Relaxed structures from a DFT study of an O vacancy near the interface of SiO2 on GaN(1-100)

They can include metastable forms and reference structures, such as a clean host or a free molecule. Learned potentials proposed many of the starting structures, and made any amorphous part.

A periodic cell (Ga80H4N80O69Si35), relaxed in r2SCAN:
268
Lattice="12.7344 0 0 0 10.3688 0 -0.7418 0.9081 25.2844" pbc="T T T"
N 10.897 4.726 0.414
Ga 1.389 8.088 0.534
Ga 10.907 2.762 0.615
N 4.577 4.856 0.64
Ga 10.934 7.946 0.609
N 10.859 9.906 0.626
N 1.465 10.085 0.576
Ga 1.412 2.832 0.72
N 7.718 4.625 0.696
N 1.399 4.779 0.674
Ga 7.743 8.029 0.685
Ga 4.599 2.901 0.814
Ga 4.549 8.071 0.781
N 4.628 10.028 0.825
N 7.703 9.996 0.904
Ga 7.738 2.714 0.951
Ga 12.523 0.26 1.487
Ga 9.342 5.381 1.54
Ga 12.483 5.453 1.463
N 12.557 7.406 1.549
N 12.515 2.21 1.583
Ga 2.97 5.51 1.593
N 9.351 7.328 1.613
N 2.905 7.454 1.641
Ga 9.354 0.223 1.719
Ga 2.989 0.3 1.687
N 9.409 2.169 1.736
N 2.992 2.252 1.697
Ga 6.176 5.441 1.655
N 6.159 7.385 1.673
Ga 6.153 0.279 1.839
N 6.119 2.219 1.841
N 12.507 4.806 3.342
Ga 12.512 2.842 3.421
N 2.972 4.83 3.432
N 9.351 4.788 3.415
Ga 12.535 8.024 3.398
N 12.53 9.988 3.364
Ga 9.374 2.836 3.528
Ga 2.973 2.873 3.513
N 6.156 4.815 3.496
Ga 2.937 8.043 3.482
Ga 6.159 8.012 3.515
Ga 9.356 7.984 3.455
N 9.356 9.941 3.522
N 2.966 9.998 3.494
Ga 6.154 2.865 3.614
N 6.151 9.961 3.612
Ga 1.352 5.445 4.337
Ga 10.948 5.434 4.343
Ga 10.967 0.235 4.378
Ga 1.353 0.264 4.367
N 1.359 2.221 4.383
N 10.966 2.193 4.416
Ga 7.773 5.434 4.39
Ga 4.548 5.457 4.4
N 1.354 7.396 4.399
N 4.536 7.402 4.411
N 7.766 7.379 4.412
N 10.964 7.383 4.376
Ga 7.775 0.238 4.453
Ga 4.54 0.26 4.457
N 4.541 2.215 4.464
N 7.779 2.197 4.454
Ga 1.362 2.845 6.223
Ga 10.943 2.839 6.242
N 1.362 4.802 6.189
N 4.559 4.805 6.238
N 7.765 4.794 6.232
N 10.938 4.795 6.197
Ga 1.369 8.027 6.241
Ga 10.958 8.017 6.225
N 1.367 9.983 6.209
N 10.953 9.971 6.221
Ga 7.769 2.839 6.277
Ga 4.553 2.851 6.28
Ga 4.544 8.026 6.259
Ga 7.761 8.018 6.253
N 4.544 9.976 6.273
N 7.762 9.969 6.277
Ga 2.949 5.44 7.136
Ga 12.517 5.434 7.147
N 2.949 2.202 7.151
N 6.164 2.201 7.169
N 9.36 2.199 7.189
N 12.52 2.198 7.162
Ga 6.167 5.434 7.15
Ga 9.359 5.428 7.155
N -0.199 7.386 7.2
N 2.95 7.392 7.195
N 6.148 7.385 7.16
N 9.369 7.38 7.152
Ga -0.206 10.612 7.16
Ga 2.946 10.616 7.163
Ga 6.151 10.613 7.162
Ga 9.366 10.611 7.16
Ga -0.225 2.838 8.989
Ga 2.957 2.838 8.975
Ga 6.166 2.842 8.998
Ga 9.345 2.836 9.03
N -0.225 4.795 8.991
N 2.951 4.796 8.969
N 6.173 4.795 8.991
N 9.355 4.787 8.999
Ga 6.143 8.017 9.001
Ga 9.372 8.019 8.986
N -0.207 9.967 8.993
N 2.951 9.971 8.992
N 6.144 9.967 8.984
N 9.355 9.975 8.993
Ga -0.183 8.018 9.056
Ga 2.952 8.026 9.053
N 1.366 2.176 9.871
N 4.564 2.183 9.869
Ga 4.558 5.438 9.87
Ga 7.77 5.406 9.939
Ga 1.366 5.453 9.908
N 7.765 7.359 9.856
Ga 1.375 10.58 9.943
Ga 4.548 10.592 9.909
Ga 7.736 10.624 9.877
Ga 10.946 10.61 9.919
N 7.741 2.212 9.958
N 10.935 2.202 9.955
Ga 10.928 5.413 9.96
N 4.548 7.388 9.972
N 10.952 7.368 9.955
N 1.397 7.398 10.079
Ga 7.772 8.031 11.643
Ga 4.552 2.836 11.671
Ga 1.371 2.861 11.651
N 1.353 4.825 11.717
N 4.563 4.793 11.671
N 4.527 9.953 11.728
N 7.719 9.976 11.675
N 10.947 9.954 11.737
Ga 7.714 2.832 11.822
Ga 10.942 2.848 11.796
N 7.79 4.774 11.803
N 10.904 4.796 11.816
Ga 4.571 8.018 11.837
Ga 10.954 8.004 11.779
N 1.379 9.929 11.768
Ga 1.405 8.008 12.017
N 2.948 2.215 12.528
N -0.167 2.145 12.647
Ga 2.981 5.398 12.638
Ga 6.143 5.373 12.65
N 6.247 7.329 12.601
Ga 9.32 10.582 12.599
N 6.093 2.13 12.732
N 9.336 2.146 12.656
N 9.316 7.422 12.656
Ga -0.204 10.542 12.714
Ga 6.13 10.536 12.67
Ga 2.958 10.604 12.727
Ga -0.215 5.371 12.759
Ga 9.34 5.441 12.83
N -0.249 7.323 12.918
N 3.094 7.35 13.091
H 9.359 2.416 13.642
O 2.904 4.439 14.143
Si 2.902 2.854 14.171
O 5.992 4.403 14.18
O 6.078 9.522 14.193
O 9.142 9.779 14.198
H 2.881 10.272 14.204
Si 0.043 2.774 14.276
Si 5.764 2.831 14.338
O -0.174 4.357 14.27
Si 6.361 7.949 14.253
Si 9.204 8.183 14.263
O -0.228 9.609 14.292
Si 12.14 8.068 14.53
O 9.472 5.052 14.616
O 1.515 2.311 14.813
O 4.28 2.341 14.829
O 5.205 7.037 14.928
Si 3.623 7.432 14.864
O 7.818 7.59 14.892
O 10.591 7.76 14.952
O 11.664 1.967 15.116
O 6.685 2.177 15.461
O 3.677 8.863 15.659
O 2.828 6.402 15.816
O 0.134 7.345 15.771
Si 9.34 4.75 16.194
O 7.861 4.209 16.527
Si 11.339 2.322 16.656
O 10.347 3.567 16.655
Si 7.225 2.783 16.859
O 8.211 1.603 17.263
O 9.585 5.911 17.295
Si 3.916 9.083 17.264
O 10.731 1.026 17.394
O -0.03 2.726 17.407
Si 2.777 6.349 17.448
Si 0.083 7.541 17.395
O 0.375 9.124 17.582
O 2.812 10.209 17.634
O 1.248 6.551 17.927
O 3.673 7.614 17.935
O 5.312 9.566 17.949
O 6.198 3.059 18.063
O 3.345 4.99 18.109
Si 9.326 0.98 18.193
O 11.502 7.223 18.26
O 8.959 9.831 18.506
Si 1.463 9.903 18.471
Si 10.139 6.473 18.706
Si 0.41 2.411 18.93
O 0.894 0.889 19.082
O 1.562 3.44 19.281
O 4.081 2.766 19.428
Si 3.045 3.997 19.367
O 9.017 7.44 19.354
O 9.423 1.87 19.536
Si 5.68 2.567 19.508
Si 5.648 9.847 19.538
O 1.871 8.878 19.629
O 6.063 1.025 19.728
Si 8.568 8.92 19.778
O 10.456 5.431 19.938
O 11.935 2.618 19.956
O 6.954 8.989 20.012
O 4.317 9.607 20.452
Si 10.587 2.078 20.662
O 6.321 3.385 20.76
O 3.135 4.753 20.779
Si 2.936 8.82 20.826
O 3.373 7.31 21.058
O 9.438 9.421 21.065
O 8.182 5.204 21.166
O 5.511 5.828 21.211
Si 9.78 4.93 21.342
Si 6.682 4.749 21.549
Si 3.918 5.907 21.547
O 10.068 3.345 21.552
O 12.067 9.299 21.605
Si 10.72 10.254 21.666
O 2.053 9.337 22.066
O 10.35 5.685 22.708
Si 0.562 9.489 22.689
O 3.527 5.746 23.125
O 0.323 11.073 23.055
O 6.66 4.675 23.176
O 10.555 10.55 23.253
O 8.221 11.06 23.825
O 2.638 0.938 23.853
O 8.272 6.588 23.914
O 5.437 11.094 23.886
O 0.497 8.603 24.042
Si 9.88 6.451 24.075
O 5.637 6.846 24.141
Si 6.894 5.858 24.246
Si 9.747 1.085 24.284
Si 1.115 1.385 24.257
O 10.433 7.923 24.325
O 10.079 2.65 24.384
O 0.837 2.95 24.383
Si 4.045 6.624 24.368
Si 6.87 1.186 24.547
Si 4.045 1.33 24.506
O 3.454 8.098 24.5
H 7.064 8.744 24.462
O 4.104 2.924 24.556
O 6.973 2.757 24.672
H 0.694 5.988 24.981

A periodic cell (Ga80H4N80O69Si35, charge +1, net moment 1 μB), relaxed in r2SCAN:
268
Lattice="12.7344 0 0 0 10.3688 0 -0.7418 0.9081 25.2844" pbc="T T T"
N 10.917 4.833 0.301
Ga 10.923 2.781 0.524
Ga 1.424 2.811 0.633
N 1.415 4.768 0.641
N 4.576 4.868 0.613
N 10.872 9.946 0.553
N 1.479 10.044 0.598
N 7.712 4.647 0.65
Ga 10.925 8.028 0.668
Ga 1.428 8.07 0.657
Ga 7.717 8.063 0.657
Ga 4.599 2.908 0.782
Ga 4.557 8.091 0.807
N 4.626 10.043 0.802
Ga 7.734 2.736 0.916
N 7.706 10.029 0.865
Ga 12.515 5.45 1.448
Ga 12.539 0.286 1.466
N 12.512 2.24 1.523
Ga 9.328 5.406 1.504
N 12.52 7.404 1.531
Ga 2.981 5.494 1.597
Ga 6.169 5.454 1.636
N 9.351 7.356 1.559
Ga 3.001 0.311 1.686
Ga 9.357 0.265 1.675
N 9.432 2.215 1.668
N 2.985 2.258 1.658
N 2.938 7.436 1.692
N 6.172 7.399 1.669
Ga 6.153 0.298 1.817
N 6.122 2.237 1.808
N 12.514 4.815 3.311
N 12.536 9.999 3.333
Ga 12.523 2.85 3.388
N 2.982 4.827 3.426
N 9.364 4.809 3.366
Ga 9.359 8.006 3.441
Ga 12.531 8.036 3.41
Ga 2.976 2.873 3.49
Ga 9.39 2.853 3.489
N 6.166 4.825 3.471
Ga 2.959 8.049 3.515
Ga 6.169 8.025 3.515
N 2.98 10.005 3.487
N 9.37 9.964 3.471
Ga 6.161 2.875 3.592
N 6.162 9.974 3.585
Ga 1.364 5.446 4.333
Ga 10.957 5.443 4.325
Ga 10.976 0.25 4.359
Ga 1.364 0.269 4.359
Ga 7.787 0.252 4.431
N 1.362 2.225 4.357
N 4.549 2.222 4.44
N 7.797 2.212 4.416
N 10.975 2.207 4.381
Ga 7.783 5.443 4.371
Ga 4.561 5.459 4.397
N 1.353 7.4 4.388
N 4.558 7.405 4.418
N 7.783 7.389 4.391
N 10.961 7.394 4.358
Ga 4.556 0.268 4.452
Ga 1.377 2.846 6.212
Ga 10.961 2.843 6.224
N 1.376 4.803 6.177
N 4.574 4.806 6.226
N 7.783 4.799 6.206
N 10.955 4.801 6.171
Ga 1.381 8.029 6.244
Ga 7.777 8.023 6.246
Ga 10.97 8.023 6.222
N 1.382 9.985 6.194
N 7.781 9.976 6.249
N 10.969 9.978 6.195
Ga 7.788 2.843 6.257
Ga 4.567 2.852 6.268
Ga 4.563 8.03 6.267
N 4.563 9.98 6.261
N -0.199 2.201 7.149
N 2.964 2.204 7.141
N 6.183 2.204 7.146
Ga -0.202 5.433 7.145
Ga 2.966 5.438 7.138
Ga 6.183 5.435 7.14
Ga 9.377 5.429 7.143
N 9.383 7.382 7.138
Ga 9.384 10.615 7.146
N 9.379 2.203 7.168
N -0.188 7.386 7.189
N 2.965 7.392 7.189
N 6.169 7.386 7.153
Ga -0.19 10.613 7.152
Ga 2.963 10.617 7.158
Ga 6.171 10.615 7.153
Ga -0.2 2.835 8.99
Ga 2.98 2.836 8.977
Ga 6.188 2.839 8.987
Ga 9.372 2.834 9.02
N -0.201 4.792 8.987
N 2.972 4.794 8.969
N 6.189 4.793 8.972
N 9.379 4.784 8.981
Ga 6.163 8.017 9.002
Ga 9.392 8.016 8.979
N -0.182 9.965 8.98
N 2.974 9.97 8.983
N 6.167 9.967 8.971
N 9.38 9.973 8.974
Ga -0.16 8.014 9.055
Ga 2.974 8.023 9.058
N 7.786 7.357 9.847
N 1.391 2.175 9.879
N 4.59 2.183 9.867
N 7.767 2.206 9.939
Ga 1.389 5.446 9.921
Ga 4.582 5.435 9.876
Ga 7.787 5.403 9.919
N 10.971 7.361 9.941
Ga 1.401 10.576 9.942
Ga 4.572 10.59 9.906
Ga 7.763 10.62 9.867
Ga 10.971 10.607 9.909
N 10.961 2.199 9.954
Ga 10.948 5.405 9.959
N 4.57 7.387 9.976
N 1.42 7.393 10.077
Ga 7.796 8.024 11.639
Ga 4.59 2.835 11.678
Ga 1.408 2.851 11.671
N 1.384 4.816 11.735
N 4.592 4.794 11.678
N 10.978 9.946 11.72
N 4.555 9.95 11.724
N 7.751 9.969 11.665
Ga 7.748 2.825 11.804
Ga 10.978 2.835 11.807
N 7.802 4.766 11.766
N 10.924 4.784 11.819
Ga 10.979 7.995 11.766
N 1.413 9.925 11.765
Ga 4.598 8.014 11.854
Ga 1.436 8.003 12.022
N 2.993 2.217 12.549
N 6.277 7.323 12.612
N 9.342 7.413 12.644
Ga 9.352 10.572 12.591
N -0.128 2.132 12.674
N 6.14 2.123 12.727
N 9.366 2.138 12.652
Ga 3.015 5.406 12.659
Ga 6.179 5.363 12.659
Ga -0.176 10.533 12.706
Ga 6.163 10.534 12.659
Ga 2.991 10.602 12.733
Ga -0.193 5.345 12.773
Ga 9.336 5.432 12.799
N -0.223 7.301 12.893
N 3.124 7.357 13.127
H 9.367 2.411 13.638
Si 2.977 2.866 14.193
O 6.074 4.383 14.19
O 2.973 4.453 14.168
O 6.108 9.533 14.187
O 9.212 9.764 14.19
H 2.916 10.257 14.208
Si 0.097 2.744 14.318
Si 5.852 2.81 14.347
O -0.2 4.318 14.289
Si 6.398 7.961 14.259
Si 9.247 8.167 14.255
O -0.203 9.585 14.269
Si 12.176 8.044 14.497
O 9.212 5.051 14.578
O 1.59 2.34 14.847
O 4.36 2.344 14.842
Si 3.663 7.455 14.919
O 7.854 7.617 14.903
O 10.633 7.713 14.936
O 5.244 7.064 14.954
O 11.824 1.847 15.198
O 6.801 2.128 15.45
O 0.217 7.327 15.712
O 3.714 8.89 15.724
O 2.908 6.415 15.899
Si 9.184 4.659 16.134
O 10.077 3.326 16.306
Si 11.196 2.245 16.623
O 7.761 4.153 16.719
Si 7.175 2.668 16.933
O 9.646 5.788 17.201
Si 0.134 7.555 17.325
Si 3.912 9.155 17.327
O 10.594 0.928 17.35
O 8.055 1.456 17.528
Si 2.801 6.395 17.529
O 0.477 9.123 17.507
O -0.439 2.938 17.571
O 2.836 10.317 17.687
O 1.242 6.547 17.943
O 6.001 2.883 18.011
O 3.596 7.719 18.029
O 11.478 7.312 18.092
O 5.308 9.593 18.058
O 3.429 5.092 18.255
Si 9.35 1.088 18.378
Si 1.433 10.015 18.437
Si 10.11 6.58 18.518
O 0.694 0.978 18.9
Si 0.3 2.532 18.941
O 1.581 3.455 19.02
O 8.963 7.62 19.012
O 9.172 10.163 19.295
O 9.658 2.337 19.363
Si 3.014 4.003 19.396
Si 5.632 2.536 19.538
O 4.042 2.777 19.562
O 1.774 9.123 19.723
Si 5.625 9.826 19.657
O 5.991 1.012 19.91
O 10.394 5.68 19.861
Si 8.569 8.844 19.982
O 6.952 8.974 20.119
O 12.109 2.798 20.241
O 6.409 3.457 20.648
O 4.301 9.501 20.567
Si 10.59 2.45 20.698
O 3.193 7.19 20.823
Si 2.872 8.753 20.824
O 2.942 4.651 20.872
O 8.062 5.502 21.063
Si 9.66 5.225 21.226
O 5.342 5.784 21.201
O 9.95 3.678 21.534
Si 6.629 4.833 21.464
Si 3.745 5.871 21.515
O 9.334 8.683 21.458
O 11.987 8.689 22.017
O 2.034 9.037 22.181
Si 10.492 9.025 22.533
O 10.304 5.952 22.58
Si 0.59 9.166 22.87
O 6.717 4.707 23.093
O 3.382 5.856 23.107
O 10.482 10.526 23.105
O 0.29 10.751 23.159
O 2.626 0.898 23.805
O 8.204 11.081 23.782
O 8.22 6.666 23.908
O 5.425 11.117 23.856
Si 9.81 6.505 24.005
O 10.272 8.129 24.028
O 5.592 6.825 24.067
Si 9.743 1.098 24.19
Si 1.088 1.258 24.236
Si 6.86 5.867 24.2
O 10.108 2.655 24.285
O 0.747 2.818 24.328
Si 4.003 6.662 24.349
O 0.545 8.333 24.254
H 7.004 8.761 24.433
Si 6.854 1.219 24.509
Si 4.02 1.329 24.471
O 4.056 2.926 24.517
O 3.475 8.153 24.52
O 6.965 2.791 24.627
H 0.72 6.047 24.971

A periodic cell (Ga80H4N80O69Si35, charge +2), relaxed in r2SCAN:
268
Lattice="12.7344 0 0 0 10.3688 0 -0.7418 0.9081 25.2844" pbc="T T T"
N 10.925 4.868 0.294
Ga 10.924 2.803 0.535
N 10.879 9.984 0.542
Ga 1.43 2.831 0.637
N 1.42 4.788 0.645
N 4.586 4.875 0.632
N 1.485 10.064 0.596
N 7.722 4.672 0.66
Ga 1.434 8.091 0.663
Ga 7.717 8.074 0.667
Ga 10.929 8.072 0.703
Ga 4.604 2.915 0.79
Ga 4.559 8.099 0.803
N 4.632 10.053 0.799
Ga 7.735 2.75 0.92
N 7.711 10.035 0.867
Ga 12.548 0.309 1.47
N 12.515 2.262 1.52
Ga 9.333 5.429 1.525
Ga 12.527 5.474 1.458
N 12.525 7.427 1.534
Ga 2.985 5.507 1.608
N 9.356 7.377 1.563
Ga 3.008 0.322 1.689
Ga 9.358 0.286 1.678
N 9.433 2.237 1.671
N 2.988 2.269 1.657
Ga 6.17 5.468 1.657
N 2.942 7.45 1.69
N 6.172 7.41 1.672
Ga 6.157 0.306 1.819
N 6.128 2.247 1.809
N 12.512 4.829 3.311
N 12.535 10.013 3.33
Ga 12.523 2.864 3.391
N 2.983 4.835 3.43
N 9.364 4.822 3.372
Ga 12.534 8.051 3.42
Ga 2.977 2.881 3.491
Ga 9.387 2.865 3.495
N 6.167 4.832 3.479
Ga 6.167 8.035 3.521
Ga 9.356 8.022 3.453
Ga 2.962 8.059 3.518
N 2.981 10.013 3.486
N 9.37 9.978 3.469
Ga 6.16 2.882 3.596
N 6.162 9.982 3.585
Ga 1.365 5.456 4.335
Ga 10.956 5.455 4.33
Ga 1.364 0.278 4.359
Ga 7.784 0.26 4.434
Ga 10.974 0.261 4.361
N 1.361 2.234 4.351
N 4.549 2.227 4.437
N 7.795 2.219 4.415
N 10.974 2.217 4.377
Ga 4.56 5.465 4.404
Ga 7.78 5.452 4.38
N 1.355 7.409 4.387
N 4.557 7.411 4.419
N 7.781 7.397 4.393
N 10.96 7.405 4.358
Ga 4.555 0.274 4.455
Ga 10.952 2.847 6.221
Ga 1.373 2.85 6.206
N 1.374 4.807 6.174
N 4.572 4.807 6.228
N 7.775 4.801 6.208
N 10.947 4.805 6.17
Ga 1.379 8.034 6.244
Ga 10.964 8.028 6.224
N 1.377 9.989 6.19
N 7.774 9.977 6.247
N 10.962 9.982 6.192
Ga 7.779 2.846 6.256
Ga 4.564 2.854 6.266
Ga 4.56 8.032 6.27
Ga 7.77 8.026 6.25
N 4.558 9.981 6.261
N -0.205 2.202 7.134
N 2.959 2.203 7.13
N 6.176 2.203 7.146
Ga -0.207 5.437 7.136
Ga 2.964 5.439 7.136
Ga 6.177 5.434 7.148
Ga 9.368 5.43 7.142
N 9.377 7.382 7.138
Ga -0.196 10.616 7.145
Ga 9.375 10.616 7.144
N 9.37 2.202 7.16
N -0.192 7.389 7.184
N 2.961 7.392 7.188
N 6.165 7.385 7.157
Ga 2.958 10.617 7.155
Ga 6.165 10.614 7.155
Ga -0.212 2.833 8.969
Ga 2.972 2.832 8.963
Ga 6.175 2.832 8.986
Ga 9.351 2.829 9.008
N -0.209 4.791 8.973
N 2.97 4.79 8.965
N 6.18 4.785 8.982
N 9.362 4.78 8.979
Ga -0.169 8.015 9.047
Ga 6.155 8.009 9.006
Ga 9.38 8.013 8.978
N -0.194 9.963 8.973
N 2.965 9.965 8.979
N 6.157 9.959 8.973
N 9.365 9.968 8.97
Ga 2.969 8.019 9.055
N 1.378 2.169 9.85
N 4.575 2.174 9.861
N 7.751 2.196 9.94
N 10.944 2.192 9.922
Ga 1.383 5.446 9.899
Ga 4.574 5.425 9.885
Ga 7.776 5.393 9.929
Ga 10.939 5.405 9.935
N 7.778 7.346 9.854
N 10.963 7.359 9.935
Ga 1.389 10.573 9.93
Ga 4.561 10.58 9.904
Ga 7.751 10.609 9.87
Ga 10.956 10.601 9.897
N 4.561 7.376 9.98
N 1.411 7.391 10.07
Ga 1.388 2.852 11.631
Ga 7.785 8.003 11.646
Ga 4.561 2.82 11.669
N 1.374 4.817 11.707
N 4.581 4.778 11.696
N 4.54 9.932 11.723
N 7.737 9.95 11.669
N 10.959 9.938 11.712
Ga 7.719 2.808 11.805
Ga 10.946 2.831 11.758
N 7.791 4.75 11.788
N 10.917 4.78 11.789
Ga 10.967 7.991 11.756
N 1.395 9.92 11.757
Ga 4.589 7.996 11.853
Ga 1.426 8 12.006
N 2.955 2.203 12.525
N -0.163 2.134 12.607
N 9.346 2.125 12.628
N 6.266 7.296 12.621
Ga 9.338 10.56 12.588
N 6.1 2.102 12.724
Ga 6.164 5.331 12.688
Ga -0.201 5.362 12.726
Ga 2.993 5.391 12.657
N 9.342 7.388 12.653
Ga -0.196 10.53 12.686
Ga 6.145 10.511 12.657
Ga 2.973 10.591 12.721
Ga 9.348 5.405 12.786
N -0.232 7.314 12.894
N 3.114 7.342 13.129
H 9.378 2.413 13.608
Si 0.027 2.769 14.225
Si 2.894 2.841 14.167
O 6.08 4.33 14.228
O -0.184 4.353 14.243
O 2.892 4.428 14.161
O 6.107 9.513 14.191
O 9.209 9.746 14.191
H 2.902 10.251 14.198
Si 5.781 2.761 14.345
Si 6.393 7.942 14.26
Si 9.245 8.149 14.255
O -0.242 9.607 14.277
Si 12.166 8.056 14.495
O 9.402 4.902 14.564
O 1.488 2.292 14.781
O 4.275 2.334 14.833
Si 3.651 7.439 14.91
O 7.854 7.579 14.897
O 11.577 1.998 15.039
O 5.235 7.06 14.97
O 10.629 7.699 14.959
O 6.653 1.965 15.443
O 0.228 7.361 15.723
O 3.662 8.87 15.729
O 2.916 6.379 15.891
Si 9.328 4.616 16.129
Si 11.357 2.346 16.587
O 8.064 3.74 16.564
O 10.588 3.756 16.73
Si 7.215 2.428 16.871
O 9.258 5.897 17.157
O 0.065 2.583 17.254
Si 0.107 7.437 17.337
Si 3.828 9.13 17.332
O 8.032 1.138 17.42
O 10.644 1.121 17.375
Si 2.824 6.349 17.514
O 0.25 9.003 17.721
O 2.654 10.209 17.683
O 1.263 6.482 17.933
O 6.205 2.856 18.05
O 11.48 6.912 18.049
O 3.61 7.672 18.031
O 5.208 9.647 18.053
O 3.427 5.039 18.249
Si 9.343 1.08 18.324
Si 10.011 6.46 18.436
Si 1.319 9.884 18.545
Si 0.426 2.396 18.801
O 0.612 0.839 19.135
O 1.711 3.24 19.1
O 9.379 2.481 19.194
O 9.154 7.55 19.237
O 9.322 10.179 19.305
Si 3.077 3.972 19.423
Si 5.77 2.526 19.565
O 4.203 2.846 19.609
Si 5.638 9.821 19.63
O 11.941 3.014 19.71
O 10.186 5.206 19.697
O 1.801 8.975 19.761
O 6.059 0.986 19.92
Si 10.435 3.418 19.918
Si 8.644 8.889 20.017
O 7.02 8.975 19.994
O 4.343 9.485 20.577
O 6.561 3.409 20.697
O 2.874 4.648 20.873
O 3.263 7.18 20.915
Si 2.919 8.731 20.877
O 8.006 5.562 21.118
O 5.294 5.653 21.228
Si 9.541 5.212 21.361
O 9.956 3.649 21.45
Si 6.606 4.784 21.53
O 9.323 8.767 21.517
Si 3.709 5.814 21.575
O 11.996 8.729 22.02
O 2.065 9.074 22.205
O 10.3 5.978 22.57
Si 10.516 9.102 22.559
Si 0.61 9.198 22.88
O 6.756 4.693 23.14
O 10.505 10.619 23.074
O 3.354 5.798 23.16
O 0.306 10.779 23.157
O 2.634 0.928 23.804
O 8.213 11.089 23.78
O 8.227 6.681 23.882
O 5.433 11.127 23.852
Si 9.813 6.561 24.033
O 5.582 6.806 24.032
O 10.281 8.174 24.022
Si 9.743 1.148 24.185
Si 1.097 1.286 24.241
Si 6.868 5.888 24.224
O 10.077 2.713 24.274
O 0.749 2.844 24.326
O 0.547 8.355 24.253
Si 3.999 6.649 24.369
H 6.996 8.753 24.444
Si 6.861 1.222 24.514
Si 4.031 1.346 24.474
O 4.077 2.943 24.518
O 3.48 8.144 24.518
O 6.977 2.792 24.638
H 0.73 6.07 24.977
